Relaxed structures from a DFT study of Mo on Ru's site at the I2 stacking fault on (0001) in Ru (P63/mmc)

They can include metastable forms and reference structures, such as a clean host or a free molecule. Learned potentials proposed many of the starting structures, and made any amorphous part.

A guest at one site (MoRu143), relaxed in r2SCAN:
144
Lattice="8.1128 -4.6839 0 0 9.3679 0 -1.3521 -0.7807 25.6536" pbc="T T T"
Ru 6.762 -3.902 2.087
Ru 2.705 -1.561 2.087
Ru 5.411 -1.561 2.085
Ru 1.354 0.782 2.091
Ru 4.058 0.782 2.087
Ru 6.762 0.782 2.087
Ru 0.001 3.123 2.087
Ru 2.706 3.123 2.087
Ru 5.41 3.123 2.086
Ru 1.354 5.466 2.085
Ru 4.058 5.465 2.087
Ru 0.002 7.807 2.087
Ru 4.062 -2.341 4.218
Ru 6.765 -2.339 4.221
Ru 0.004 0.003 4.22
Ru 2.708 0.003 4.22
Ru 5.414 0.002 4.218
Ru 1.356 2.344 4.22
Ru 4.06 2.344 4.221
Ru 6.763 2.343 4.218
Ru 0.003 4.688 4.218
Ru 2.709 4.688 4.218
Ru 5.411 4.686 4.218
Ru 1.356 7.028 4.221
Ru 6.759 -3.899 6.353
Ru 2.702 -1.565 6.353
Ru 5.41 -1.561 6.36
Ru 1.353 0.781 6.364
Ru 4.06 0.785 6.354
Ru 6.761 0.781 6.359
Ru -0.004 3.123 6.353
Ru 2.71 3.123 6.354
Ru 5.408 3.122 6.36
Ru 1.353 5.466 6.36
Ru 4.057 5.465 6.359
Ru 0.003 7.803 6.353
Ru 4.059 -2.341 8.47
Ru 6.766 -2.343 8.477
Ru -0.001 -0.001 8.467
Ru 2.709 0 8.469
Ru 5.411 0.001 8.47
Ru 1.354 2.346 8.469
Ru 4.056 2.342 8.476
Ru 6.763 2.343 8.469
Ru 0.002 4.686 8.47
Ru 2.706 4.685 8.47
Ru 5.411 4.685 8.469
Ru 1.354 7.031 8.477
Ru 6.739 -3.909 10.609
Ru 2.703 -1.577 10.608
Ru 5.398 -1.565 10.604
Mo 1.341 0.774 10.619
Ru 4.06 0.774 10.609
Ru 6.75 0.775 10.608
Ru -0.015 3.129 10.608
Ru 2.7 3.129 10.609
Ru 5.401 3.118 10.605
Ru 1.344 5.458 10.604
Ru 4.047 5.458 10.608
Ru -0.016 7.79 10.609
Ru 5.425 -3.111 12.84
Ru 1.364 -0.788 12.848
Ru 4.06 -0.773 12.837
Ru 6.769 -0.784 12.838
Ru -0.001 1.575 12.848
Ru 2.722 1.571 12.846
Ru 5.411 1.573 12.838
Ru 1.361 3.902 12.837
Ru 4.068 3.899 12.838
Ru 6.774 3.911 12.839
Ru 0.018 6.254 12.84
Ru 2.706 6.254 12.838
Ru 4.053 -2.344 14.972
Ru 6.755 -2.342 14.979
Ru -0.002 -0.001 14.976
Ru 2.703 -0.001 14.977
Ru 5.406 0 14.972
Ru 1.35 2.342 14.977
Ru 4.056 2.342 14.978
Ru 6.76 2.34 14.972
Ru -0.003 4.682 14.972
Ru 2.703 4.682 14.972
Ru 5.406 4.684 14.972
Ru 1.35 7.021 14.979
Ru 5.406 -3.123 17.084
Ru 1.351 -0.781 17.087
Ru 4.056 -0.781 17.083
Ru 6.759 -0.78 17.084
Ru -0.001 1.56 17.087
Ru 2.703 1.561 17.088
Ru 5.409 1.561 17.084
Ru 1.352 3.903 17.083
Ru 4.057 3.904 17.084
Ru 6.761 3.903 17.083
Ru -0.001 6.244 17.084
Ru 2.704 6.243 17.084
Ru 4.052 -2.344 19.223
Ru 6.756 -2.344 19.223
Ru -0.005 -0.003 19.224
Ru 2.701 -0.003 19.223
Ru 5.405 -0.002 19.223
Ru 1.348 2.34 19.223
Ru 4.052 2.34 19.223
Ru 6.757 2.34 19.224
Ru -0.004 4.681 19.223
Ru 2.701 4.682 19.223
Ru 5.405 4.682 19.224
Ru 1.348 7.023 19.223
Ru 5.407 -3.123 21.357
Ru 1.351 -0.782 21.356
Ru 4.055 -0.782 21.356
Ru 6.759 -0.781 21.356
Ru -0.001 1.561 21.356
Ru 2.703 1.561 21.357
Ru 5.407 1.56 21.356
Ru 1.351 3.903 21.356
Ru 4.055 3.902 21.356
Ru 6.759 3.902 21.357
Ru -0.001 6.244 21.357
Ru 2.703 6.244 21.356
Ru 4.054 -2.343 23.484
Ru 6.758 -2.344 23.484
Ru -0.002 -0.001 23.482
Ru 2.702 -0.001 23.484
Ru 5.406 -0.001 23.485
Ru 1.35 2.341 23.484
Ru 4.054 2.341 23.484
Ru 6.759 2.341 23.484
Ru -0.002 4.683 23.484
Ru 2.702 4.682 23.485
Ru 5.406 4.683 23.484
Ru 1.35 7.024 23.484
Ru 2.706 -3.122 25.612
Ru 5.411 -3.121 25.612
Ru -1.349 -0.779 25.612
Ru 1.354 -0.779 25.612
Ru 4.058 -0.779 25.612
Ru 0.002 1.562 25.612
Ru 2.706 1.563 25.612
Ru 5.411 1.563 25.612
Ru -1.35 3.905 25.612
Ru 1.355 3.904 25.612
Ru 4.059 3.905 25.612
Ru 0.003 6.247 25.612

A guest at one site (MoRu143), relaxed in r2SCAN:
144
Lattice="8.1128 -4.6839 0 0 9.3679 0 -1.3521 -0.7807 25.6536" pbc="T T T"
Ru 6.762 -3.903 2.088
Ru 2.705 -1.56 2.086
Ru 5.409 -1.56 2.084
Ru 1.354 0.781 2.089
Ru 4.059 0.782 2.084
Ru 6.762 0.781 2.084
Ru 0.001 3.123 2.086
Ru 2.706 3.124 2.084
Ru 5.411 3.124 2.086
Ru 1.354 5.464 2.084
Ru 4.057 5.466 2.084
Ru 0.001 7.807 2.088
Ru 4.061 -2.34 4.219
Ru 6.768 -2.334 4.214
Ru 0.004 0.002 4.229
Ru 2.712 -0.003 4.213
Ru 5.412 0.002 4.219
Ru 4.06 2.344 4.22
Ru 6.758 2.344 4.214
Ru 1.353 2.35 4.213
Ru 0.004 4.686 4.219
Ru 2.708 4.686 4.219
Ru 5.409 4.681 4.214
Ru 1.363 7.028 4.214
Ru 6.756 -3.899 6.357
Ru 2.702 -1.56 6.361
Ru 5.408 -1.562 6.359
Ru 1.358 0.784 6.357
Ru 4.057 0.782 6.359
Ru 6.762 0.78 6.359
Ru 0 3.12 6.361
Ru 2.706 3.122 6.359
Ru 5.412 3.124 6.361
Ru 1.352 5.464 6.359
Ru 4.057 5.466 6.359
Ru 0.001 7.8 6.357
Ru 4.058 -2.341 8.472
Ru 6.764 -2.331 8.475
Mo 0.003 0.002 8.485
Ru 2.715 -0.005 8.475
Ru 5.41 0.001 8.475
Ru 4.058 2.343 8.472
Ru 6.753 2.339 8.475
Ru 1.353 2.354 8.475
Ru 0.002 4.685 8.472
Ru 2.706 4.685 8.475
Ru 5.402 4.679 8.475
Ru 1.363 7.023 8.475
Ru 6.739 -3.903 10.619
Ru 2.688 -1.564 10.609
Ru 5.395 -1.568 10.607
Ru 1.354 0.782 10.622
Ru 4.047 0.779 10.607
Ru 6.754 0.773 10.607
Ru -0.01 3.11 10.609
Ru 2.698 3.115 10.607
Ru 5.405 3.121 10.61
Ru 1.34 5.456 10.607
Ru 4.046 5.463 10.607
Ru -0.01 7.788 10.619
Ru 5.412 -3.112 12.844
Ru 1.359 -0.774 12.84
Ru 4.066 -0.773 12.842
Ru 6.769 -0.777 12.842
Ru 0.009 1.564 12.84
Ru 2.719 1.57 12.842
Ru 5.421 1.567 12.842
Ru 1.363 3.908 12.842
Ru 4.068 3.911 12.842
Ru 6.773 3.91 12.84
Ru 0.01 6.243 12.844
Ru 2.712 6.251 12.842
Ru 4.055 -2.343 14.97
Ru 6.758 -2.344 14.974
Ru -0.002 -0.001 14.973
Ru 2.703 -0.001 14.974
Ru 5.406 -0.001 14.972
Ru 1.35 2.341 14.974
Ru 4.054 2.341 14.97
Ru 6.759 2.341 14.974
Ru -0.002 4.683 14.97
Ru 2.702 4.683 14.972
Ru 5.407 4.683 14.974
Ru 1.35 7.025 14.974
Ru 5.408 -3.123 17.084
Ru 1.352 -0.781 17.085
Ru 4.056 -0.78 17.084
Ru 6.759 -0.781 17.084
Ru -0.001 1.562 17.085
Ru 2.703 1.561 17.084
Ru 5.408 1.561 17.085
Ru 1.352 3.903 17.084
Ru 4.056 3.903 17.085
Ru 6.76 3.903 17.084
Ru -0.001 6.245 17.084
Ru 2.703 6.244 17.084
Ru 4.052 -2.344 19.221
Ru 6.757 -2.345 19.223
Ru -0.004 -0.002 19.223
Ru 2.7 -0.002 19.223
Ru 5.404 -0.002 19.222
Ru 1.349 2.34 19.223
Ru 4.053 2.34 19.222
Ru 6.757 2.339 19.224
Ru -0.003 4.681 19.221
Ru 2.7 4.682 19.222
Ru 5.405 4.682 19.224
Ru 1.347 7.024 19.223
Ru 5.407 -3.122 21.355
Ru 1.351 -0.782 21.355
Ru 4.055 -0.781 21.355
Ru 6.759 -0.782 21.355
Ru -0.002 1.561 21.355
Ru 2.703 1.561 21.355
Ru 5.407 1.56 21.355
Ru 1.351 3.902 21.355
Ru 4.055 3.902 21.355
Ru 6.759 3.903 21.354
Ru -0.001 6.244 21.355
Ru 2.703 6.245 21.355
Ru 4.054 -2.343 23.483
Ru 6.758 -2.344 23.483
Ru -0.003 -0.002 23.483
Ru 2.702 -0.001 23.483
Ru 5.406 -0.001 23.483
Ru 1.35 2.34 23.483
Ru 4.055 2.341 23.483
Ru 6.759 2.342 23.483
Ru -0.002 4.683 23.483
Ru 2.702 4.683 23.483
Ru 5.407 4.682 23.483
Ru 1.349 7.025 23.483
Ru 2.707 -3.121 25.61
Ru 5.412 -3.121 25.612
Ru -1.35 -0.779 25.616
Ru 1.354 -0.78 25.612
Ru 4.059 -0.779 25.611
Ru 0.002 1.563 25.612
Ru 2.707 1.563 25.61
Ru 5.411 1.563 25.612
Ru -1.35 3.905 25.61
Ru 1.355 3.905 25.611
Ru 4.059 3.904 25.612
Ru 0.003 6.247 25.612

A guest at one site (MoRu143), relaxed in r2SCAN:
144
Lattice="8.1128 -4.6839 0 0 9.3679 0 -1.3521 -0.7807 25.6536" pbc="T T T"
Ru 6.759 -3.897 2.08
Ru 2.703 -1.565 2.08
Ru 5.41 -1.56 2.085
Ru 1.354 0.782 2.097
Ru 4.061 0.786 2.081
Ru 6.762 0.781 2.085
Ru -0.004 3.124 2.08
Ru 2.711 3.124 2.081
Ru 5.41 3.124 2.085
Ru 1.354 5.465 2.085
Ru 4.058 5.465 2.085
Ru 0.004 7.802 2.08
Ru 4.061 -2.338 4.22
Ru 6.766 -2.34 4.222
Ru -0.003 -0.002 4.213
Ru 2.715 -0.002 4.215
Ru 5.412 0.001 4.22
Ru 4.059 2.344 4.222
Ru 6.764 2.346 4.22
Ru 1.356 2.352 4.215
Ru 0.006 4.686 4.22
Ru 2.707 4.686 4.22
Ru 5.413 4.685 4.22
Ru 1.357 7.03 4.222
Ru 6.752 -3.896 6.361
Ru 2.704 -1.572 6.361
Ru 5.409 -1.561 6.362
Mo 1.353 0.781 6.369
Ru 4.066 0.788 6.361
Ru 6.761 0.781 6.363
Ru -0.01 3.127 6.361
Ru 2.715 3.128 6.361
Ru 5.409 3.123 6.362
Ru 1.353 5.465 6.362
Ru 4.057 5.465 6.363
Ru 0.002 7.796 6.361
Ru 4.059 -2.34 8.477
Ru 6.765 -2.342 8.476
Ru -0.005 -0.003 8.481
Ru 2.714 -0.003 8.481
Ru 5.41 0 8.477
Ru 4.057 2.342 8.477
Ru 6.762 2.345 8.477
Ru 1.354 2.352 8.481
Ru 0.004 4.685 8.477
Ru 2.705 4.685 8.477
Ru 5.412 4.684 8.477
Ru 1.354 7.03 8.476
Ru 6.745 -3.907 10.62
Ru 2.695 -1.574 10.62
Ru 5.398 -1.566 10.609
Ru 1.343 0.775 10.592
Ru 4.053 0.777 10.62
Ru 6.751 0.775 10.611
Ru -0.016 3.121 10.62
Ru 2.7 3.121 10.62
Ru 5.399 3.117 10.609
Ru 1.343 5.458 10.609
Ru 4.047 5.459 10.611
Ru -0.011 7.795 10.62
Ru 5.419 -3.119 12.839
Ru 1.361 -0.775 12.841
Ru 4.065 -0.774 12.839
Ru 6.772 -0.775 12.838
Ru 0.01 1.566 12.841
Ru 2.714 1.567 12.842
Ru 5.416 1.565 12.838
Ru 1.362 3.908 12.839
Ru 4.063 3.908 12.838
Ru 6.774 3.911 12.839
Ru 0.009 6.253 12.839
Ru 2.715 6.252 12.838
Ru 4.054 -2.343 14.972
Ru 6.758 -2.343 14.972
Ru -0.002 -0.001 14.973
Ru 2.702 -0.001 14.972
Ru 5.407 -0.001 14.972
Ru 1.35 2.341 14.972
Ru 4.055 2.341 14.972
Ru 6.759 2.34 14.972
Ru -0.002 4.683 14.972
Ru 2.703 4.683 14.972
Ru 5.406 4.683 14.972
Ru 1.35 7.025 14.972
Ru 5.408 -3.123 17.084
Ru 1.352 -0.781 17.084
Ru 4.056 -0.781 17.083
Ru 6.76 -0.781 17.083
Ru -0.001 1.561 17.084
Ru 2.704 1.561 17.084
Ru 5.408 1.561 17.084
Ru 1.352 3.903 17.083
Ru 4.056 3.903 17.084
Ru 6.76 3.903 17.084
Ru -0.001 6.245 17.084
Ru 2.704 6.244 17.083
Ru 4.052 -2.344 19.221
Ru 6.756 -2.344 19.221
Ru -0.004 -0.002 19.221
Ru 2.7 -0.002 19.221
Ru 5.404 -0.002 19.222
Ru 1.348 2.34 19.221
Ru 4.053 2.34 19.221
Ru 6.757 2.34 19.221
Ru -0.004 4.681 19.221
Ru 2.7 4.681 19.222
Ru 5.405 4.682 19.221
Ru 1.348 7.023 19.221
Ru 5.407 -3.123 21.354
Ru 1.35 -0.781 21.354
Ru 4.055 -0.782 21.354
Ru 6.759 -0.781 21.354
Ru -0.002 1.56 21.354
Ru 2.703 1.56 21.354
Ru 5.407 1.561 21.354
Ru 1.351 3.902 21.354
Ru 4.055 3.903 21.354
Ru 6.76 3.903 21.354
Ru -0.002 6.244 21.354
Ru 2.703 6.244 21.354
Ru 4.054 -2.343 23.482
Ru 6.757 -2.344 23.482
Ru -0.002 -0.001 23.486
Ru 2.702 -0.001 23.482
Ru 5.406 -0.001 23.483
Ru 1.35 2.34 23.482
Ru 4.054 2.341 23.482
Ru 6.759 2.341 23.482
Ru -0.002 4.682 23.482
Ru 2.702 4.683 23.483
Ru 5.407 4.684 23.482
Ru 1.349 7.024 23.482
Ru 2.707 -3.122 25.609
Ru 5.411 -3.122 25.611
Ru -1.35 -0.779 25.612
Ru 1.355 -0.779 25.612
Ru 4.059 -0.779 25.609
Ru 0.002 1.563 25.612
Ru 2.706 1.562 25.611
Ru 5.411 1.562 25.609
Ru -1.35 3.906 25.609
Ru 1.355 3.905 25.609
Ru 4.058 3.905 25.609
Ru 0.002 6.247 25.611

A guest at one site (MoRu143), relaxed in r2SCAN:
144
Lattice="8.1128 -4.6839 0 0 9.3679 0 -1.3521 -0.7807 25.6536" pbc="T T T"
Ru 6.752 -3.896 2.089
Ru 2.705 -1.573 2.089
Ru 5.41 -1.56 2.089
Mo 1.353 0.781 2.09
Ru 4.068 0.788 2.089
Ru 6.762 0.782 2.089
Ru -0.009 3.129 2.089
Ru 2.716 3.129 2.089
Ru 5.41 3.123 2.089
Ru 1.353 5.465 2.089
Ru 4.058 5.465 2.089
Ru 0.002 7.795 2.089
Ru 4.062 -2.339 4.226
Ru 6.766 -2.34 4.223
Ru -0.003 -0.001 4.23
Ru 2.715 -0.002 4.229
Ru 5.412 0.001 4.226
Ru 4.059 2.344 4.224
Ru 6.763 2.346 4.226
Ru 1.356 2.352 4.229
Ru 0.006 4.687 4.226
Ru 2.707 4.687 4.226
Ru 5.413 4.685 4.226
Ru 1.356 7.03 4.223
Ru 6.758 -3.898 6.37
Ru 2.702 -1.565 6.37
Ru 5.408 -1.561 6.366
Ru 1.353 0.781 6.355
Ru 4.059 0.786 6.37
Ru 6.761 0.781 6.367
Ru -0.005 3.122 6.37
Ru 2.71 3.123 6.37
Ru 5.409 3.123 6.366
Ru 1.352 5.464 6.366
Ru 4.057 5.465 6.367
Ru 0.003 7.802 6.37
Ru 4.059 -2.341 8.479
Ru 6.763 -2.341 8.477
Ru 0.002 0.001 8.476
Ru 2.706 0.001 8.476
Ru 5.411 0 8.479
Ru 1.354 2.342 8.476
Ru 4.058 2.343 8.478
Ru 6.762 2.343 8.479
Ru 0.002 4.686 8.479
Ru 2.706 4.686 8.479
Ru 5.41 4.684 8.479
Ru 1.354 7.028 8.477
Ru 6.751 -3.909 10.61
Ru 2.694 -1.568 10.609
Ru 5.397 -1.566 10.611
Ru 1.341 0.774 10.603
Ru 4.047 0.775 10.61
Ru 6.751 0.775 10.609
Ru -0.011 3.117 10.609
Ru 2.694 3.117 10.61
Ru 5.399 3.117 10.611
Ru 1.342 5.457 10.611
Ru 4.047 5.459 10.609
Ru -0.01 7.801 10.61
Ru 5.419 -3.116 12.839
Ru 1.363 -0.776 12.839
Ru 4.067 -0.776 12.837
Ru 6.771 -0.776 12.838
Ru 0.01 1.568 12.839
Ru 2.715 1.567 12.838
Ru 5.417 1.568 12.838
Ru 1.361 3.91 12.837
Ru 4.066 3.907 12.838
Ru 6.771 3.909 12.838
Ru 0.011 6.251 12.839
Ru 2.714 6.252 12.838
Ru 4.054 -2.343 14.97
Ru 6.759 -2.343 14.97
Ru -0.002 -0.001 14.969
Ru 2.702 -0.001 14.97
Ru 5.406 -0.001 14.97
Ru 1.35 2.34 14.97
Ru 4.054 2.341 14.97
Ru 6.759 2.341 14.97
Ru -0.002 4.683 14.97
Ru 2.702 4.682 14.97
Ru 5.407 4.683 14.97
Ru 1.35 7.025 14.97
Ru 5.409 -3.123 17.081
Ru 1.351 -0.781 17.082
Ru 4.056 -0.781 17.081
Ru 6.76 -0.781 17.081
Ru -0.001 1.56 17.082
Ru 2.704 1.561 17.082
Ru 5.408 1.561 17.081
Ru 1.352 3.903 17.081
Ru 4.056 3.903 17.081
Ru 6.761 3.904 17.081
Ru -0.001 6.246 17.081
Ru 2.704 6.245 17.081
Ru 4.053 -2.344 19.218
Ru 6.756 -2.345 19.22
Ru -0.004 -0.002 19.224
Ru 2.7 -0.001 19.22
Ru 5.405 -0.002 19.219
Ru 1.349 2.339 19.22
Ru 4.053 2.34 19.218
Ru 6.758 2.34 19.22
Ru -0.004 4.682 19.218
Ru 2.701 4.682 19.219
Ru 5.405 4.683 19.22
Ru 1.347 7.023 19.22
Ru 5.407 -3.124 21.352
Ru 1.351 -0.781 21.354
Ru 4.056 -0.782 21.351
Ru 6.759 -0.78 21.35
Ru -0.001 1.561 21.354
Ru 2.703 1.56 21.352
Ru 5.407 1.56 21.351
Ru 1.351 3.904 21.351
Ru 4.054 3.903 21.351
Ru 6.759 3.902 21.354
Ru -0.002 6.244 21.352
Ru 2.704 6.244 21.35
Ru 4.054 -2.343 23.481
Ru 6.752 -2.344 23.476
Ru -0.002 -0.001 23.49
Ru 2.705 0.004 23.476
Ru 5.406 -0.002 23.48
Ru 1.356 2.341 23.476
Ru 4.055 2.341 23.481
Ru 6.762 2.335 23.476
Ru -0.002 4.682 23.481
Ru 2.702 4.683 23.48
Ru 5.403 4.688 23.476
Ru 1.347 7.019 23.476
Ru 2.708 -3.12 25.61
Ru 5.413 -3.122 25.613
Ru 1.361 -0.783 25.607
Ru 4.058 -0.781 25.61
Ru 0.002 1.57 25.607
Ru 2.706 1.562 25.612
Ru 5.41 1.564 25.609
Ru -1.348 3.905 25.61
Ru 1.353 3.905 25.61
Ru 4.059 3.903 25.609
Ru 6.757 3.901 25.607
Ru 0.003 6.248 25.613

A guest at one site (MoRu143), relaxed in r2SCAN:
144
Lattice="8.1128 -4.6839 0 0 9.3679 0 -1.3521 -0.7807 25.6536" pbc="T T T"
Ru 6.755 -3.898 2.097
Ru 2.705 -1.56 2.09
Ru 5.409 -1.562 2.092
Ru 1.361 0.786 2.097
Ru 4.057 0.783 2.092
Ru 6.764 0.781 2.092
Ru 0.001 3.122 2.09
Ru 2.707 3.122 2.092
Ru 5.411 3.124 2.09
Ru 1.352 5.465 2.092
Ru 4.058 5.467 2.092
Ru 0.002 7.799 2.097
Ru 4.061 -2.34 4.226
Ru 6.768 -2.334 4.231
Ru 0.004 0.002 4.215
Ru 2.711 -0.003 4.231
Ru 5.413 0.002 4.228
Ru 1.353 2.35 4.231
Ru 4.06 2.344 4.226
Ru 6.758 2.344 4.231
Ru 0.004 4.687 4.226
Ru 2.708 4.686 4.228
Ru 5.409 4.681 4.231
Ru 1.362 7.028 4.231
Ru 6.761 -3.903 6.363
Ru 2.704 -1.561 6.365
Ru 5.408 -1.56 6.366
Ru 1.352 0.781 6.363
Ru 4.058 0.781 6.366
Ru 6.761 0.78 6.366
Ru 0.001 3.122 6.365
Ru 2.706 3.124 6.366
Ru 5.409 3.123 6.365
Ru 1.353 5.464 6.366
Ru 4.056 5.465 6.366
Ru 0.001 7.807 6.363
Ru 4.058 -2.341 8.477
Ru 6.764 -2.34 8.476
Ru 0.002 0.001 8.474
Ru 2.706 0 8.476
Ru 5.41 0.001 8.477
Ru 1.353 2.344 8.476
Ru 4.059 2.343 8.477
Ru 6.762 2.344 8.476
Ru 0.002 4.685 8.477
Ru 2.706 4.685 8.477
Ru 5.411 4.684 8.476
Ru 1.355 7.027 8.476
Ru 6.751 -3.908 10.608
Ru 2.694 -1.567 10.609
Ru 5.399 -1.567 10.609
Ru 1.342 0.775 10.608
Ru 4.047 0.776 10.609
Ru 6.751 0.775 10.609
Ru -0.01 3.116 10.609
Ru 2.695 3.117 10.609
Ru 5.4 3.117 10.609
Ru 1.342 5.459 10.609
Ru 4.047 5.459 10.609
Ru -0.01 7.8 10.608
Ru 5.418 -3.115 12.836
Ru 1.362 -0.776 12.836
Ru 4.067 -0.775 12.837
Ru 6.77 -0.775 12.837
Ru 0.009 1.568 12.836
Ru 2.714 1.567 12.836
Ru 5.418 1.567 12.836
Ru 1.362 3.909 12.837
Ru 4.066 3.909 12.836
Ru 6.771 3.909 12.836
Ru 0.011 6.25 12.836
Ru 2.714 6.251 12.837
Ru 4.055 -2.343 14.968
Ru 6.759 -2.343 14.969
Ru -0.003 -0.002 14.969
Ru 2.702 -0.001 14.969
Ru 5.407 -0.001 14.969
Ru 1.35 2.34 14.969
Ru 4.055 2.341 14.968
Ru 6.759 2.342 14.969
Ru -0.002 4.683 14.968
Ru 2.703 4.683 14.969
Ru 5.407 4.683 14.969
Ru 1.35 7.025 14.969
Ru 5.408 -3.123 17.081
Ru 1.351 -0.782 17.081
Ru 4.056 -0.781 17.08
Ru 6.76 -0.781 17.079
Ru -0.001 1.561 17.081
Ru 2.704 1.561 17.079
Ru 5.408 1.562 17.08
Ru 1.352 3.903 17.08
Ru 4.056 3.902 17.08
Ru 6.76 3.903 17.085
Ru 0 6.245 17.081
Ru 2.704 6.245 17.079
Ru 4.052 -2.343 19.216
Ru 6.757 -2.345 19.219
Ru -0.004 -0.002 19.221
Ru 2.701 -0.002 19.216
Ru 5.404 -0.003 19.217
Ru 1.349 2.34 19.216
Ru 4.053 2.34 19.218
Ru 6.757 2.34 19.22
Ru -0.003 4.681 19.216
Ru 2.7 4.682 19.217
Ru 5.405 4.682 19.22
Ru 1.348 7.024 19.219
Ru 5.409 -3.118 21.346
Ru 1.355 -0.786 21.347
Ru -0.004 1.566 21.347
Ru 5.402 1.56 21.347
Ru 4.052 3.898 21.347
Ru 0.004 6.244 21.346
Ru 4.055 -0.781 21.35
Ru 6.76 -0.781 21.352
Ru 2.702 1.56 21.352
Ru 1.351 3.902 21.35
Ru 6.759 3.902 21.362
Ru 2.704 6.244 21.352
Ru 4.053 -2.345 23.481
Ru 6.758 -2.345 23.484
Ru 0.004 0.002 23.476
Ru 2.701 0 23.481
Ru 5.408 -0.002 23.481
Ru 1.351 2.339 23.481
Ru 4.055 2.341 23.484
Ru 6.759 2.333 23.477
Ru -0.004 4.682 23.481
Ru 2.702 4.684 23.481
Ru 5.4 4.687 23.477
Ru 1.348 7.025 23.484
Ru 2.707 -3.121 25.613
Ru 5.412 -3.11 25.614
Mo -1.35 -0.779 25.616
Ru 1.364 -0.786 25.614
Ru 4.058 -0.779 25.613
Ru 0.001 1.574 25.614
Ru 2.706 1.563 25.613
Ru 5.4 1.558 25.613
Ru -1.35 3.905 25.613
Ru 1.354 3.904 25.613
Ru 4.049 3.898 25.613
Ru 0.013 6.242 25.614
